Relaxed structures: amorphous SiO2/HfO2 with an oxide layer of 75% Ag and 25% Sm

Each slab has the added oxide between SiO2 below and HfO2 above. Learned potentials melted, quenched and relaxed it. DFT then relaxed only its middle, for up to 12 steps.

A slab (Ag6Hf24O102Si24Sm2), relaxed in r2SCAN:
158
Lattice="10.5 0 0 0 10.5 0 0 0 29" pbc="T T F"
O 0.985 2.749 5.488
O 1.237 5.369 5.614
O 4.037 5.784 5.685
O 2.299 7.861 5.839
O 2.121 0.061 5.862
O 10.129 0.573 5.862
O 9.185 4.072 6.07
Si 1.067 1.28 6.197
O 7.373 2.01 6.25
Si 0.334 4.105 6.185
O 6.572 4.59 6.173
Si 2.515 6.272 6.162
O 6.233 7.219 6.233
O 8.583 8.67 6.167
Si 5.492 5.781 6.499
Si 7.741 3.559 6.701
Si 1.964 9.177 6.737
O 6.373 9.893 6.706
Si 9.562 9.841 6.775
Si 7.108 8.425 6.866
Si 7.122 0.737 7.265
O 0.416 9.106 7.287
O 8.574 0.166 7.792
O 1.441 1.63 7.766
O 0.587 4.054 7.785
O 2.531 6.176 7.78
O 5.068 5.57 8.06
O 2.905 9.26 8.063
O 3.155 3.699 8.33
O 7.752 3.458 8.357
O 7.347 8.009 8.425
O 6.284 1.317 8.521
Si 1.657 3.068 8.502
Si 3.575 5.255 8.614
Si 7.44 2.306 9.505
Si 2.261 9.693 9.573
O 0.662 10.222 9.722
O 9.464 6.949 9.76
Si 8.174 7.936 9.794
O 8.8 1.469 9.95
Ag 5.317 10.209 9.931
O 1.307 2.753 10.029
O 3.302 5.727 10.132
O 8.639 9.419 10.139
O 3.242 0.3 10.2
O 2.518 8.298 10.342
Si 9.693 0.112 10.379
O 10.199 4.602 10.695
O 6.699 2.839 10.824
O 7.113 7.428 10.889
Si 10.114 6.156 11.028
Si 2.632 6.877 11.086
Si 0.727 3.511 11.344
O 1.063 6.652 11.495
O 9.912 0.057 11.988
O 6.687 5.17 12.057
Ag 2.63 0.605 12.195
O 10.256 2.562 12.218
Si 7.45 6.558 12.221
Si 6.402 3.578 12.319
O 1.895 4.014 12.264
O 9.106 6.419 12.298
O 3.557 6.965 12.382
O 4.979 3.254 12.917
Si 10.3 1.204 13.068
O 7.628 3.199 13.346
O 7.137 7.45 13.489
O 1.209 0.907 13.775
Si 3.354 7.058 14.017
Sm 2.947 3.458 14.086
Ag 10.46 7.597 14.08
O 9.141 1.273 14.214
O 5.936 9.765 14.159
O 2.311 8.252 14.319
Si 6.179 8.213 14.543
O 2.928 5.626 14.607
O 4.825 7.367 14.636
Si 8.121 2.477 14.689
O 3.628 1.397 15.076
O 6.869 1.789 15.471
Hf 5.22 0.479 15.607
Ag 8.708 9.883 15.602
Sm 1.976 10.096 15.622
O 1.154 3.397 15.8
O 8.758 3.28 15.944
Ag 0.97 5.646 15.864
O 7.043 8.199 15.919
O 0.057 8.686 16.056
O 4.175 9.492 16.444
Hf 0.069 2.759 17.314
O 9.101 1.15 17.448
O 1.5 1.261 17.431
Ag 3.41 2.698 17.365
O 5.616 1.193 17.51
Hf 7.349 2.445 17.547
O 9.115 6.524 17.599
O 5.342 6.66 17.643
O 2.041 6.788 17.69
O 1.986 9.213 17.73
Hf 7.245 7.645 17.825
Hf 0.208 8.078 17.97
Hf 3.824 8.158 18.01
O 6.225 3.943 18.08
O 8.683 8.981 18.33
O 8.791 3.504 18.539
O 0.592 4.32 18.563
O 5.937 8.987 18.569
O 3.608 4.315 18.867
Hf 5.332 5.331 19.125
Hf 1.951 0.24 19.177
Hf 9.163 0.229 19.243
Hf 9.193 5.316 19.174
Hf 2.075 5.495 19.215
Hf 5.314 0.258 19.277
O 0.304 9.492 19.457
O 3.668 9.512 19.463
O 7.263 1.239 19.559
O 7.293 6.348 19.559
O 0.234 1.521 19.697
O 3.683 1.472 19.694
O 0.243 6.669 19.701
O 3.752 6.775 19.72
O 1.987 0.261 21.34
O 5.496 0.264 21.338
O 8.997 0.264 21.333
O 1.985 5.513 21.342
O 5.494 5.517 21.338
O 8.992 5.517 21.344
O 1.99 2.785 21.54
O 5.492 2.789 21.53
O 8.991 2.791 21.532
O 2 8.038 21.537
O 5.499 8.041 21.528
O 9.002 8.039 21.536
Hf 0.239 1.671 21.823
Hf 3.742 1.673 21.825
Hf 7.244 1.673 21.819
Hf 0.249 6.921 21.83
Hf 3.749 6.924 21.823
Hf 7.248 6.924 21.824
Hf 1.991 4.256 22.925
Hf 5.494 4.258 22.919
Hf 8.991 4.257 22.925
Hf 2 9.506 22.925
Hf 5.502 9.506 22.92
Hf 9.002 9.509 22.921
O 0.243 0.295 23.294
O 3.745 0.297 23.293
O 7.253 0.297 23.289
O 7.24 3.107 23.348
O 0.243 5.546 23.302
O 3.741 5.548 23.291
O 7.24 5.549 23.297
O 7.248 8.357 23.35
O 0.237 3.104 23.352
O 3.745 3.108 23.35
O 0.253 8.354 23.357
O 3.755 8.356 23.352

A slab (Ag6Hf24O102Si24Sm2), relaxed in r2SCAN:
158
Lattice="10.5 0 0 0 10.5 0 0 0 28" pbc="T T F"
O 5.09 1.649 5.127
O 2.459 2.173 5.142
O 3.092 10.142 5.109
O 7.808 2.2 5.392
O 2.63 7.328 5.416
Si 3.602 1.123 5.612
O 10.441 2.784 5.707
O 6.095 4.151 5.653
Si 6.279 2.517 5.844
O 2.141 4.635 5.8
O 9.418 0.23 5.87
O 0.182 6.115 5.862
Si 1.507 3.139 6.039
Si 3.26 8.761 5.96
Si 9.194 1.832 6.168
Si 1.749 6.162 6.192
O 4.846 8.746 6.183
O 8.343 5.433 6.299
O 9.32 8.074 6.427
Si 6.777 5.261 6.644
O 6.265 6.781 6.599
O 7.219 9.412 6.722
Si 9.443 6.507 6.798
Si 8.832 9.543 6.823
Si 6.088 8.315 7.089
O 3.617 1.126 7.243
O 6.202 2.205 7.442
O 2.619 8.9 7.437
O 1.699 2.822 7.634
O 8.988 1.961 7.793
O 1.749 6.509 7.8
O 6.53 4.688 8.144
Si 3.077 2.262 8.27
O 9.324 9.931 8.321
O 4.138 3.494 8.37
O 9.465 6.393 8.43
Si 5.746 3.326 8.521
Si 2.61 7.685 8.512
O 5.972 8.357 8.722
O 3.969 6.852 8.826
Si 9.151 0.876 9.01
O 2.955 1.647 9.747
Si 4.948 7.742 9.817
O 10.478 1.175 9.92
O 1.919 7.986 9.906
O 6.331 3.163 10.038
Si 9.176 6.178 9.986
O 7.921 0.819 10.066
O 8.807 4.555 10.146
Ag 0.448 3.746 10.616
O 5.463 6.383 10.63
O 7.958 6.988 10.662
O 10.498 6.53 10.841
O 4.362 8.825 10.753
Si 7.521 3.834 10.931
O 0.141 9.249 11.041
Ag 3.782 5.019 11.169
Si 0.94 7.852 11.172
Si 0.263 0.319 11.316
Si 2.874 1.929 11.368
O 2.357 3.465 11.568
Si 6.736 6.478 11.633
Si 7.997 1.08 11.688
O 8.202 2.696 11.822
O 1.673 0.896 11.883
O 6.983 4.912 11.99
O 4.32 1.778 12.074
O 9.42 0.514 12.224
O 6.681 0.62 12.459
O 1.516 7.709 12.649
O 6.416 7.354 12.889
Ag 4.024 8.308 12.882
Si 5.327 1.18 13.26
Ag 10.139 3.606 13.267
O 4.536 10.432 13.9
O 9.157 1.847 14.431
O 5.898 2.273 14.368
Ag 1.985 4.102 14.472
O 9.523 8.683 14.511
O 3.154 2.138 14.739
O 0.669 5.905 14.72
Hf 0.941 7.954 14.658
O 0.986 10.266 14.696
Sm 7.41 7.904 14.779
O 8.85 4.575 14.902
Hf 2.88 0.109 15.184
O 2.864 8.492 15.156
Hf 9.5 0.149 15.334
Hf 7.852 2.995 15.536
O 7.431 10.028 15.495
Ag 3.489 6.544 15.886
Hf 4.507 2.598 16.173
O 6.16 3.748 16.442
O 3.336 4.428 16.403
Hf 9.894 5.588 16.358
O 8.289 6.783 16.432
O 5.112 0.618 16.495
O 5.887 8.365 16.534
O 0.532 7.464 16.696
Si 6.235 9.968 16.669
O 8.242 1.451 16.764
O 2.574 0.879 16.989
O 10.315 0.098 17.206
O 8.514 4.03 17.409
O 0.68 4.209 17.483
O 6.912 9.988 18.176
O 4.506 3.232 18.274
Hf 2.617 4.213 18.287
Sm 7.479 7.596 18.296
Hf 8.635 0.599 18.505
Hf 1.307 0.705 18.469
Hf 6.404 3.857 18.502
O 9.721 6.092 18.666
Hf 0.409 7.769 18.682
O 10.066 1.979 18.945
Hf 9.802 3.96 18.939
O 9.26 8.995 18.896
O 2.105 5.93 19.115
O 1.737 9.319 19.085
O 7.43 2.309 19.189
O 2.087 2.457 19.16
O 6.965 5.635 19.15
O 0.661 0.567 20.769
O 5.91 0.562 20.781
O 0.656 4.063 20.77
O 5.906 4.057 20.783
O 0.658 7.564 20.771
O 5.907 7.553 20.783
O 3.19 0.562 20.965
O 8.439 0.56 20.975
O 3.186 4.066 20.967
O 8.433 4.057 20.983
O 3.188 7.564 20.967
O 8.436 7.559 20.978
Hf 2.072 2.313 21.249
Hf 7.322 2.307 21.27
Hf 2.071 5.814 21.251
Hf 7.322 5.808 21.269
Hf 2.073 9.314 21.251
Hf 7.325 9.309 21.265
Hf 4.656 0.56 22.362
Hf 9.914 0.561 22.36
Hf 4.655 4.061 22.364
Hf 9.913 4.058 22.362
Hf 4.655 7.56 22.364
Hf 9.912 7.56 22.361
O 0.709 2.313 22.727
O 5.952 2.307 22.742
O 0.708 5.811 22.728
O 5.952 5.806 22.742
O 0.707 9.316 22.726
O 5.951 9.31 22.732
O 3.509 2.313 22.778
O 8.766 2.307 22.795
O 3.509 5.814 22.783
O 8.767 5.811 22.791
O 3.508 9.312 22.786
O 8.765 9.312 22.791

A slab (Ag6Hf24O102Si24Sm2), relaxed in r2SCAN:
158
Lattice="10.5 0 0 0 10.5 0 0 0 29" pbc="T T F"
O 4.387 8.602 5.423
O 2.157 7.042 5.564
O 7.006 9.18 5.589
O 1.742 9.541 5.642
O 4.971 0.527 5.834
O 9.665 8.575 5.851
Si 2.89 8.423 5.999
Si 5.517 9.542 6.14
O 10.315 5.756 6.243
O 5.868 2.868 6.278
O 2.182 4.626 6.303
O 7.888 6.806 6.347
O 10.125 0.453 6.371
O 8.047 4.34 6.448
Si 8.16 8.385 6.422
Si 1.388 6 6.541
Si 0.329 9.527 6.461
O 3.144 2.26 6.586
Si 4.702 1.822 6.745
O 0.4 2.81 6.762
Si 8.85 5.644 6.912
Si 1.938 3.24 7.066
Si 7.188 3.207 7.17
Si 9.874 1.693 7.343
O 8.286 2.009 7.325
O 3.113 8.473 7.616
O 5.635 9.435 7.753
O 8.072 8.752 8.017
O 0.643 9.047 7.999
O 1.496 6.551 8.072
O 4.987 1.571 8.337
O 8.966 5.626 8.535
Si 1.843 8.073 8.54
O 6.578 3.609 8.639
O 1.97 3.516 8.651
O 10.328 1.296 8.828
Si 6.776 9.222 8.88
Si 5.433 2.69 9.41
O 7.281 0.002 9.822
O 6.102 8.169 9.931
O 4.168 3.527 9.954
Si 9.264 4.984 10.031
O 9.621 3.374 10.14
Si 2.568 3.592 10.108
O 2.107 8.289 10.055
Si 0.051 2.005 10.296
O 5.76 1.85 10.716
O 1.59 2.453 10.785
O 7.885 5.321 10.804
O 2.437 4.998 10.876
O 10.455 5.702 10.881
Si 6.694 0.644 11.244
O 10.163 0.879 11.4
Si 5.581 8.309 11.476
Si 2.389 8.428 11.622
Si 1.269 5.609 11.84
O 3.989 8.301 11.787
O 6.005 9.832 11.899
O 1.691 9.785 12.134
Si 7.369 5.805 12.245
O 6.14 6.907 12.163
O 1.684 7.124 12.271
O 7.385 1.559 12.44
Si 0.171 10.303 12.545
O 9.708 8.956 12.56
O 6.815 4.42 12.953
O 8.559 6.554 13.059
O 1.327 4.75 13.213
Ag 3.371 3.826 13.258
Si 6.877 2.79 13.472
Si 8.824 8.079 13.636
O 5.205 2.577 13.742
O 7.42 8.791 13.877
O 0.159 0.446 14.007
Ag 5.362 5.765 14.445
O 4.868 9.954 14.449
Ag 1.104 6.615 14.663
O 7.777 2.707 14.759
Hf 4.349 1.189 15.002
O 9.582 7.919 15.081
O 1.68 8.772 15.051
Ag 3.607 7.953 15.154
Hf 6.595 9.472 15.531
Ag 2.951 4.933 15.71
O 5.699 7.539 15.703
Hf 0.13 9.809 15.702
O 2.592 1.411 15.837
O 8.559 10.272 15.902
O 5.789 0.949 16.294
Sm 8.823 2.036 16.679
O 4.185 5.569 17.314
O 0.241 0.644 17.36
O 0.399 3.339 17.387
Ag 2.007 7.039 17.35
Sm 8.921 7.415 17.447
O 0.366 8.592 17.471
O 6.971 8.754 17.486
O 7.173 3.42 17.564
O 7.173 6.07 17.587
O 3.973 8.547 17.565
Hf 1.926 2.011 17.665
O 3.885 2.866 17.709
Hf 5.47 7.076 17.846
Hf 5.803 2.042 18.099
O 7.659 0.992 18.377
O 2.254 0.404 18.862
O 9.332 5.752 18.883
O 2.007 5.511 18.981
O 5.285 0.397 19.149
Hf 3.799 4.514 19.089
Hf 7.41 4.686 19.111
Hf 0.497 9.726 19.073
Hf 0.291 4.4 19.161
Hf 3.752 9.565 19.197
Hf 7.129 9.817 19.21
O 5.472 5.7 19.425
O 9.025 8.883 19.44
O 1.996 3.051 19.585
O 5.556 8.384 19.645
O 5.595 3.22 19.692
O 9.033 3.311 19.663
O 1.98 8.508 19.673
O 0.28 4.395 21.288
O 3.781 4.395 21.289
O 7.283 4.392 21.288
O 0.288 9.646 21.284
O 3.788 9.641 21.284
O 7.282 9.644 21.287
O 0.281 1.869 21.482
O 3.784 1.867 21.475
O 7.279 1.867 21.479
O 0.278 7.118 21.483
O 3.781 7.116 21.485
O 7.286 7.114 21.476
Hf 2.032 2.985 21.768
Hf 5.53 2.986 21.77
Hf 9.03 2.984 21.77
Hf 2.031 8.232 21.767
Hf 5.534 8.232 21.769
Hf 9.031 8.234 21.767
Hf 0.283 0.397 22.868
Hf 3.784 0.397 22.866
Hf 7.28 0.399 22.87
Hf 0.277 5.647 22.873
Hf 3.779 5.646 22.875
Hf 7.282 5.648 22.872
O 2.029 4.351 23.244
O 5.528 4.354 23.245
O 9.029 4.354 23.243
O 2.036 9.601 23.239
O 5.535 9.604 23.241
O 9.035 9.607 23.235
O 2.035 1.543 23.291
O 5.529 1.547 23.298
O 9.029 1.547 23.297
O 2.025 6.793 23.297
O 5.534 6.795 23.296
O 9.027 6.799 23.303

A slab (Ag6Hf24O102Si24Sm2), relaxed in r2SCAN:
158
Lattice="10.5 0 0 0 10.5 0 0 0 28" pbc="T T F"
O 1.002 2.716 5.009
O 2.278 7.878 5.03
O 2.104 0.169 5.071
O 9.487 4.816 5.126
O 1.642 5.239 5.137
O 3.65 2.209 5.274
O 10.461 9.365 5.333
Si 2.14 1.703 5.623
Si 0.465 4.179 5.551
Si 1.547 9.244 5.612
O 4.192 6.049 5.716
Si 2.596 6.413 5.735
O 9.032 7.354 5.717
O 7.857 9.764 5.679
O 6.905 5.936 5.774
O 5.622 3.816 5.873
O 6.033 1.217 6.045
Si 8.516 5.862 5.987
Si 9.152 8.893 6.145
Si 4.952 2.414 6.221
Si 5.515 5.344 6.388
Si 6.982 0.121 6.748
O 0.287 3.91 7.141
O 1.738 9.137 7.216
O 2.01 1.713 7.259
O 2.138 6.531 7.29
O 8.753 5.523 7.551
O 6.092 9.52 7.578
O 8.085 0.843 7.731
O 4.447 2.524 7.772
O 9.304 9.105 7.78
O 5.449 5.414 8.024
O 3.814 0.083 8.139
Si 2.284 7.912 8.113
Si 9.769 4.477 8.241
Si 3.244 1.565 8.302
O 3.886 8.082 8.361
Si 4.805 9.402 8.549
Si 8.778 10.258 8.78
O 9.056 3.403 9.228
O 0.093 5.502 9.176
Si 5.805 5.579 9.584
O 1.661 7.939 9.571
O 9.842 0.464 9.77
O 2.728 1.863 9.772
O 7.818 9.421 9.791
O 6.293 7.106 9.876
O 6.958 4.608 10.057
O 5.277 9.444 10.127
O 4.508 5.098 10.507
Ag 10.187 7.284 10.498
Si 6.643 8.566 10.482
Si 8.33 3.956 10.605
Ag 1.174 4.753 10.73
Ag 2.926 8.929 10.992
Si 10.246 0.272 11.337
Si 2.402 1.92 11.328
O 7.825 2.603 11.367
O 9.14 4.882 11.59
O 0.91 1.421 11.662
O 2.633 3.508 11.736
O 0.291 9.314 11.673
Si 4.062 4.361 11.871
O 7.029 8.453 12.026
O 3.561 1.062 12.109
O 8.964 0.503 12.36
O 5.048 3.203 12.462
O 6.264 0.933 12.636
Si 7.777 1.599 12.579
Si 4.845 1.659 12.956
O 3.837 5.446 13.029
Ag 10.224 5.947 13.065
Ag 1.537 9.327 13.313
Hf 7.176 8.334 13.964
O 8.095 2.207 14.074
O 6.687 5.133 14.271
O 5.356 7.737 14.282
O 4.439 1.507 14.521
Hf 4.846 5.819 14.642
O 0.807 7.107 14.71
O 8.687 7.422 14.741
O 9.681 4.349 15.039
O 2.763 8.973 14.982
O 7.2 10.046 14.98
O 1.922 3.306 15.218
Hf 7.729 3.97 15.398
Si 2.151 7.558 15.487
Hf 8.597 0.839 15.639
Si 0.418 3.6 15.797
O 3.34 6.544 15.771
Sm 4.776 9.489 15.954
O 10.054 9.907 16.022
Hf 3.539 2.475 16.091
O 4.761 4.202 16.077
O 10.249 2.13 16.178
Hf 9.92 7.95 16.171
O 7.319 2.164 16.487
O 6.254 8.05 16.723
O 2.209 1.127 16.991
O 1.392 7.798 16.962
O 0.657 4.518 17.112
O 7.154 4.771 17.136
O 5.029 0.997 17.214
O 8.752 0.639 17.838
O 8.895 7.577 17.826
Hf 0.337 0.926 17.887
O 3.733 8.988 17.997
O 3.537 3.228 18.092
Hf 5.336 4.589 18.083
Hf 6.826 1.199 18.275
O 3.509 5.836 18.443
Hf 7.043 7.928 18.439
Hf 1.935 4.412 18.616
Ag 8.96 5.185 18.608
Hf 2.505 7.582 18.636
Sm 3.401 0.548 18.798
O 0.865 2.582 19.034
O 6.072 2.88 19.049
O 6.322 9.816 19.025
O 1.13 9.937 18.994
O 1.003 6.202 19.149
O 6.091 6.263 19.069
O 2.214 1.006 20.713
O 7.461 1.002 20.701
O 2.217 4.503 20.719
O 7.464 4.509 20.703
O 2.214 7.999 20.712
O 7.462 8.001 20.707
O 4.934 0.994 20.901
O 10.19 1.004 20.902
O 4.939 4.497 20.91
O 10.191 4.501 20.907
O 4.938 7.995 20.907
O 10.189 8.002 20.901
Hf 6.05 2.746 21.184
Hf 0.807 2.752 21.201
Hf 6.056 6.247 21.195
Hf 0.808 6.252 21.198
Hf 6.052 9.747 21.19
Hf 0.805 9.752 21.192
Hf 3.47 0.994 22.297
Hf 8.717 1.001 22.286
Hf 3.473 4.494 22.303
Hf 8.717 4.501 22.289
Hf 3.47 7.993 22.298
Hf 8.72 8.001 22.289
O 2.178 2.746 22.676
O 4.621 2.741 22.72
O 9.865 2.75 22.722
O 7.425 2.753 22.652
O 4.621 6.243 22.725
O 2.178 6.253 22.674
O 7.427 6.252 22.668
O 9.867 6.253 22.716
O 4.621 9.743 22.723
O 2.178 9.751 22.664
O 7.426 9.757 22.659
O 9.867 9.751 22.715

A slab (Ag6Hf24O102Si24Sm2), relaxed in r2SCAN:
158
Lattice="10.5 0 0 0 10.5 0 0 0 29" pbc="T T F"
O 3.56 4.599 5.293
O 1.228 3.155 5.496
O 6.222 5.467 5.547
O 5.62 2.829 5.619
O 1.014 5.761 5.646
O 0.452 0.403 5.89
Si 5.069 4.354 5.939
Si 2.032 4.522 5.944
O 6.392 0.08 6.004
O 8.871 6.285 5.96
O 6.923 8.059 6.068
O 0.21 8.219 6.151
Si 7.275 6.494 6.302
Si 10.4 6.647 6.447
Si 0.953 1.858 6.457
Si 6.131 1.59 6.571
Si 10.399 9.663 6.823
Si 7.186 9.444 6.883
O 8.786 9.761 6.993
O 2.431 1.623 7.066
O 7.603 1.926 7.13
O 10.278 2.245 7.511
O 4.848 4.446 7.546
O 2.263 4.556 7.556
O 5.017 1.381 7.724
O 8.531 4.134 7.886
O 7.056 6.276 7.893
Si 8.781 2.547 8.018
O 0.083 6.417 8.057
Si 3.51 1.493 8.258
O 0.661 9.747 8.268
O 6.623 9.384 8.418
Si 3.548 4.322 8.515
Si 7.683 5.137 8.824
O 2.658 8.052 8.854
O 3.064 0.186 9.068
O 3.448 2.837 9.163
Si 1.967 9.505 9.182
O 8.545 1.894 9.455
O 3.599 5.57 9.555
Si 10.38 5.917 9.584
O 8.782 5.894 9.747
O 5.035 7.821 9.833
O 6.623 4.57 9.899
Si 3.568 7.156 9.893
Si 6.061 9.062 9.903
O 0.522 4.462 10
O 0.381 7.049 10.621
O 5.642 10.474 10.648
O 1.474 9.446 10.724
Si 8.486 1.868 11.066
O 7.05 8.713 11.217
Si 0.615 3.556 11.389
O 2.874 7.323 11.363
O 9.921 2.444 11.491
Si 6.844 4.288 11.506
Si 1.388 7.999 11.479
O 7.213 2.713 11.574
O 8.187 0.414 11.686
O 1.976 2.768 11.659
Si 6.703 10.245 11.93
O 8.155 5.074 12.09
Ag 8.753 7.712 12.175
Ag 3.763 3.727 12.25
O 5.638 4.67 12.469
O 0.286 4.578 12.602
O 0.746 8.252 12.903
Ag 1.551 1.179 13.056
Si 9.317 4.813 13.251
O 6.114 10.431 13.377
O 9.464 6.333 13.828
O 8.716 3.804 14.29
Si 1.019 8.68 14.501
O 0.993 10.308 14.553
Sm 6.636 4.707 14.702
O 2.325 7.885 14.922
O 5.86 2.726 14.986
Ag 9.508 0.442 15.232
Hf 5.712 0.753 15.318
O 10.169 8.202 15.327
Ag 2.145 5.211 15.399
Si 9.547 6.698 15.449
Ag 1.594 2.334 15.58
O 4.277 5.129 15.634
O 7.991 6.405 15.854
O 7.521 0.428 16.012
O 3.763 1.781 16.029
O 0.107 5.653 16.127
O 4.568 9.79 16.163
Sm 3.818 7.694 16.573
Hf 4.734 3.48 16.781
O 6.524 4.411 17.038
O 5.67 1.383 17.558
O 5.794 7.124 17.714
O 1.996 9.664 17.746
Hf 3.686 0.495 17.771
O 1.895 1.729 17.784
O 9.385 1.825 17.812
Hf 7.481 5.987 17.845
O 2.05 6.901 17.896
O 9.27 7.175 17.884
O 9.223 9.837 17.961
Hf 7.567 0.666 18.108
Hf 0.317 5.818 18.244
Hf 0.421 0.343 18.355
O 3.652 3.891 18.358
O 8.87 4.733 18.627
O 4.121 9.186 18.759
O 0.747 4.091 19.112
O 7.157 9.491 19.258
Hf 2.368 2.876 19.426
Hf 9.35 2.986 19.445
Hf 2.218 8.235 19.412
Hf 9.1 8.439 19.445
Hf 5.635 8.081 19.487
O 3.646 1.322 19.715
O 7.714 1.787 19.796
O 7.453 6.921 19.816
O 0.451 9.414 19.776
O 0.457 1.661 19.947
O 0.416 6.926 19.918
O 3.905 7.038 19.985
O 2.2 2.858 21.563
O 5.703 2.861 21.56
O 9.194 2.864 21.564
O 2.216 8.107 21.556
O 5.71 8.111 21.556
O 9.202 8.112 21.563
O 2.205 0.332 21.752
O 5.709 0.335 21.751
O 9.207 0.334 21.755
O 2.209 5.58 21.756
O 5.709 5.582 21.759
O 9.209 5.586 21.766
Hf 0.456 1.448 22.046
Hf 3.957 1.449 22.041
Hf 7.457 1.453 22.044
Hf 0.461 6.695 22.046
Hf 3.96 6.698 22.043
Hf 7.457 6.701 22.048
Hf 2.206 4.112 23.149
Hf 5.705 4.112 23.148
Hf 2.211 9.36 23.141
Hf 5.71 9.363 23.141
Hf 9.208 9.364 23.146
Hf 9.204 4.113 23.153
O 0.45 2.816 23.519
O 3.956 2.818 23.516
O 7.45 2.82 23.521
O 0.466 8.066 23.513
O 3.964 8.069 23.514
O 7.454 8.071 23.52
O 0.458 0.007 23.572
O 3.958 0.011 23.566
O 7.46 0.014 23.569
O 0.46 5.258 23.578
O 3.955 5.261 23.574
O 7.455 5.263 23.578

A slab (Ag6Hf24O102Si24Sm2), relaxed in r2SCAN:
158
Lattice="10.5 0 0 0 10.5 0 0 0 29" pbc="T T F"
O 8.038 7.598 5.43
O 1.297 8.131 5.516
O 9.515 9.741 5.453
O 1.614 5.299 5.633
O 1.598 0.231 5.68
O 8.597 4.931 5.816
O 2.584 2.646 5.929
O 6.602 9.758 5.909
Si 0.568 9.525 6.013
Si 8.099 9.102 6.06
O 4.185 0.449 6.391
O 0.085 3.268 6.428
Si 1.607 3.85 6.438
Si 8.619 6.443 6.394
Si 1.216 6.733 6.356
Si 2.69 1.112 6.512
O 10.165 6.702 6.796
Si 9.147 3.828 6.891
Si 5.559 10.349 7.049
O 7.977 2.748 7.057
O 0.426 9.484 7.639
O 2.138 6.81 7.691
O 8.351 9.051 7.672
O 6.371 1.012 7.796
O 7.773 6.522 7.767
O 2.039 4.202 7.956
O 2.243 1.185 8.082
O 9.152 0.88 8.257
Si 7.746 1.691 8.253
O 5.19 9.317 8.281
O 9.245 4.48 8.399
Si 9.56 9.828 8.427
O 4.363 2.996 8.56
Si 2.451 5.575 8.704
Si 8.066 5.465 8.947
O 4.051 5.562 8.949
O 6.657 4.666 9.026
Si 3.303 1.886 9.177
Si 5.073 4.314 9.242
O 4.238 0.718 9.719
O 7.451 2.086 9.802
Si 5.03 9.838 9.791
O 9.697 9.488 10.014
O 1.763 5.826 10.155
O 2.494 2.366 10.491
O 8.383 5.922 10.466
O 4.176 8.719 10.572
O 6.401 10.231 10.558
O 4.895 4.009 10.809
O 0.389 1.083 11.114
Si 7.103 1.109 11.068
Si 9.844 10.391 11.38
Si 1.878 1.402 11.663
Si 2.055 6.257 11.686
O 8.462 0.621 11.769
O 6.101 6.117 11.822
O 2.608 10.456 11.784
O 2.097 7.88 11.936
Si 3.29 9.017 11.893
Si 4.926 5.03 12.04
Si 7.691 5.718 11.956
O 6.295 1.913 12.199
O 3.484 5.725 12.244
O 7.718 4.141 12.464
O 0.889 5.783 12.688
O 10.235 9.553 12.709
O 8.417 6.631 13.03
O 1.906 2.095 13.097
O 4.292 8.915 13.14
Si 6.596 3.174 13.193
O 5.239 4.08 13.299
Sm 10.249 7.513 13.665
Ag 0.452 4.142 13.956
Ag 9.739 0.248 14.435
Ag 2.962 5.274 14.62
Si 4.534 9.582 14.611
O 6.932 2.69 14.674
O 3.283 0.1 14.837
O 5.993 10.271 14.771
Hf 2.235 1.802 15.111
O 0.373 2.612 15.368
O 3.421 3.223 15.471
O 4.986 5.435 15.733
O 4.353 8.396 15.678
O 10.15 7.217 15.83
Hf 6.885 1.1 15.93
O 8.911 1.102 16.148
Ag 7.995 5.807 16.125
Ag 2.017 9.272 16.413
Hf 4.889 3.727 16.81
O 5.18 1.652 16.919
Ag 9.822 9.091 16.947
Hf 4.682 6.948 16.956
O 1.743 1.125 17.058
O 6.646 7.336 17.201
Hf 10.365 2.14 17.364
O 6.787 3.913 17.359
O 2.499 7.305 17.445
O 1.035 3.922 17.719
Sm 0.369 6.061 17.718
O 7.029 0.33 17.809
O 3.906 4.784 18.135
O 10.304 0.347 18.439
O 8.953 5.412 18.487
O 8.881 2.406 18.739
Hf 5.208 0.797 18.841
O 3.641 9.907 18.785
O 4.766 7.474 18.936
O 8.653 8.816 18.938
Hf 1.948 0.554 19.101
O 3.583 2.105 19.05
Hf 7.672 4.062 19.135
Hf 6.962 7.658 19.132
Hf 2.438 3.894 19.224
Hf 8.364 0.286 19.285
Hf 2.874 7.867 19.339
O 1.673 5.885 19.648
O 6.404 2.187 19.747
O 1.129 2.319 19.741
O 6.597 5.74 19.779
O 1.366 9.198 19.75
O 6.325 9.554 19.78
O 2.492 0.549 21.366
O 7.742 0.549 21.37
O 2.49 4.049 21.368
O 7.742 4.049 21.372
O 2.492 7.549 21.365
O 7.744 7.548 21.371
O 5.214 0.549 21.563
O 10.463 0.549 21.559
O 5.212 4.047 21.562
O 10.462 4.05 21.563
O 5.216 7.548 21.562
O 10.463 7.55 21.562
Hf 1.078 2.3 21.849
Hf 1.077 5.8 21.849
Hf 1.079 9.299 21.847
Hf 6.33 2.299 21.855
Hf 6.329 5.797 21.853
Hf 6.33 9.298 21.852
Hf 3.742 7.547 22.949
Hf 3.742 0.547 22.952
Hf 8.995 0.547 22.953
Hf 3.741 4.046 22.953
Hf 8.992 4.048 22.956
Hf 8.993 7.549 22.955
O 2.447 2.3 23.324
O 7.699 2.301 23.33
O 2.446 5.803 23.323
O 7.697 5.8 23.329
O 2.448 9.302 23.322
O 7.698 9.301 23.328
O 4.889 2.298 23.379
O 10.14 2.297 23.376
O 4.887 5.796 23.375
O 10.139 5.799 23.377
O 4.889 9.297 23.375
O 10.141 9.299 23.375
